Relaxed crystal structures

MoTe (Cmcm), relaxed in r2SCAN+rVV10:
{"group": "Cmcm", "cell": {"a": 4.146, "b": 15.055, "c": 3.581}, "sites": [["Mo", "4c", 0, 0.2452, 0.25], ["Te", "4c", 0, 0.6214, 0.25]]}

MoTe (R-3m), relaxed in r2SCAN+rVV10:
{"group": "R-3m", "cell": {"a": 3.298, "c": 29.013}, "sites": [["Mo", "6c", 0, 0, 0.1355], ["Te", "6c", 0, 0, 0.3979]]}

MoTe (Pnma), relaxed in r2SCAN+rVV10:
{"group": "Pnma", "cell": {"a": 6.966, "b": 3.437, "c": 6.577}, "sites": [["Mo", "4c", 0.018, 0.25, 0.1836], ["Te", "4c", 0.201, 0.25, 0.5668]]}

MoTe (P-1), relaxed in r2SCAN+rVV10:
{"group": "P-1", "cell": {"a": 7.161, "b": 7.182, "c": 7.209, "alpha": 88.55, "beta": 89.79, "gamma": 89.2}, "sites": [["Mo", "2i", 0.25, 0.4232, 0.5568], ["Mo", "2i", 0.5584, 0.253, 0.4233], ["Mo", "2i", 0.4244, 0.5615, 0.2502], ["Mo", "2i", 0.1408, 0.9561, 1.0298], ["Te", "2i", 0.3765, 0.1089, 0.7501], ["Te", "2i", 0.755, 0.3898, 0.1136], ["Te", "2i", 0.1094, 0.7598, 0.3794], ["Te", "2i", 0.2332, 0.2441, 0.2367]]}

MoTe (C2/m), relaxed in r2SCAN+rVV10:
{"group": "I2/m", "cell": {"a": 9.114, "b": 4.542, "c": 15.26, "beta": 88.74}, "sites": [["Mo", "4i", 0.2786, 0, 0.3487], ["Mo", "4i", 0.0946, 0, 0.2165], ["Mo", "4i", 0.38, 0, 0.1829], ["Te", "4i", 0.5829, 0, 0.3181], ["Te", "4i", 0.9758, 0, 0.3894], ["Te", "4i", 0.1892, 0, 0.0401]]}

MoTe (R-3), relaxed in r2SCAN+rVV10:
{"group": "R-3", "cell": {"a": 15.589, "c": 4.544}, "sites": [["Mo", "18f", 0.0204, 0.1068, 0.2499], ["Te", "18f", 0.2264, 0.1829, 0.2504]]}

MoTe (P63/m), relaxed in r2SCAN+rVV10:
{"group": "P6_3/m", "cell": {"a": 15.515, "c": 4.544}, "sites": [["Mo", "6h", 0.0131, 0.1046, 0.75], ["Te", "6h", 0.2223, 0.1939, 0.75], ["Mo", "6h", 0.3591, 0.7752, 0.25], ["Mo", "6h", 0.307, 0.5568, 0.75], ["Te", "6h", 0.5653, 0.8424, 0.25], ["Te", "6h", 0.1032, 0.491, 0.75]]}

MoTe (C2/m), relaxed in r2SCAN+rVV10:
{"group": "C2/m", "cell": {"a": 17.802, "b": 4.541, "c": 15.653, "beta": 90.56}, "sites": [["Mo", "4i", 0.1342, 0, 0.3437], ["Mo", "4i", 0.0372, 0, 0.2138], ["Mo", "4i", 0.1847, 0, 0.1865], ["Mo", "4i", 0.6023, 0, 0.1505], ["Mo", "4i", 0.7008, 0, 0.2812], ["Mo", "4i", 0.5536, 0, 0.3097], ["Te", "4i", 0.2917, 0, 0.3187], ["Te", "4i", 0.9801, 0, 0.3807], ["Te", "4i", 0.0856, 0, 0.0431], ["Te", "4i", 0.4462, 0, 0.1758], ["Te", "4i", 0.7559, 0, 0.114], ["Te", "4i", 0.6521, 0, 0.4507]]}

MoTe (C2/m), relaxed in r2SCAN:
{"group": "I2/m", "cell": {"a": 9.372, "b": 4.562, "c": 15.719, "beta": 88.92}, "sites": [["Mo", "4i", 0.2785, 0, 0.3458], ["Mo", "4i", 0.0982, 0, 0.2177], ["Mo", "4i", 0.3754, 0, 0.1853], ["Te", "4i", 0.5748, 0, 0.3164], ["Te", "4i", 0.9845, 0, 0.3857], ["Te", "4i", 0.1894, 0, 0.0465]]}
